Relaxed surfaces of HfZrN2 (P4/mmm)

Miller indices refer to the conventional cell with roughly a = 3.2 Å, c = 4.5 Å. A slab's termination, or an adsorbate's site, needn't be the most stable one. Unless it was free, the lattice is the bulk crystal's, which may come from another functional.

A (001) slab (2 Hf, 4 N and 2 Zr atoms), relaxed in r2SCAN with the first 4 atoms held:
8
Lattice="3.2214 0 0 0 3.2214 0 0 0 21.834" pbc="T T F"
N 1.611 1.611 6.177
Hf 0 0 6.374
N 0 0 8.528
Zr 1.611 1.611 8.528
Hf 0 0 10.789
N 1.611 1.611 10.835
Zr 1.611 1.611 12.997
N 0 0 13.11

A (001) slab with O added as an adsorbate (8 Hf, 16 N, 1 O and 8 Zr atoms), relaxed in r2SCAN with the first 16 atoms held:
33
Lattice="6.4429 0 0 0 6.4429 0 0 0 21.834" pbc="T T F"
N 1.611 1.611 6.177
N 4.832 1.611 6.177
N 1.611 4.832 6.177
N 4.832 4.832 6.177
Hf 0 0 6.374
Hf 3.221 0 6.374
Hf 0 3.221 6.374
Hf 3.221 3.221 6.374
N 0 0 8.528
N 3.221 0 8.528
Zr 1.611 1.611 8.528
Zr 4.832 1.611 8.528
N 0 3.221 8.528
N 3.221 3.221 8.528
Zr 1.611 4.832 8.528
Zr 4.832 4.832 8.528
Hf 0 0.039 10.735
Hf 0 3.182 10.735
Hf 3.221 0.054 10.762
Hf 3.221 3.167 10.762
N 1.636 4.832 10.847
N 4.807 4.832 10.847
N 1.612 1.611 10.942
N 4.831 1.611 10.942
N 0 3.362 12.88
N 0 6.302 12.879
Zr 1.612 4.832 12.95
Zr 4.831 4.832 12.95
N 3.221 0.013 13.124
N 3.221 3.209 13.124
Zr 1.495 1.611 13.289
Zr 4.948 1.611 13.289
O 0 1.611 14.679

A (001) slab with O added as an adsorbate (8 Hf, 16 N, 1 O and 8 Zr atoms), relaxed in r2SCAN with the first 16 atoms held:
33
Lattice="6.4429 0 0 0 6.4429 0 0 0 21.834" pbc="T T F"
N 1.611 1.611 6.177
N 4.832 1.611 6.177
N 1.611 4.832 6.177
N 4.832 4.832 6.177
Hf 0 0 6.374
Hf 3.221 0 6.374
Hf 0 3.221 6.374
Hf 3.221 3.221 6.374
N 0 0 8.528
N 3.221 0 8.528
Zr 1.611 1.611 8.528
Zr 4.832 1.611 8.528
N 0 3.221 8.528
N 3.221 3.221 8.528
Zr 1.611 4.832 8.528
Zr 4.832 4.832 8.528
Hf 0.033 0.033 10.754
Hf 3.188 0.033 10.754
N 1.611 1.611 10.843
Hf 0.033 3.188 10.754
Hf 3.188 3.188 10.754
N 4.832 1.611 10.852
N 1.611 4.832 10.852
N 4.832 4.832 10.902
Zr 4.832 1.611 12.988
N 3.242 3.242 13.023
N 6.422 3.242 13.024
Zr 1.611 4.832 12.988
Zr 4.832 4.832 12.995
N 3.242 6.422 13.024
N 6.422 6.422 13.025
Zr 1.611 1.611 13.542
O 1.615 1.615 15.317
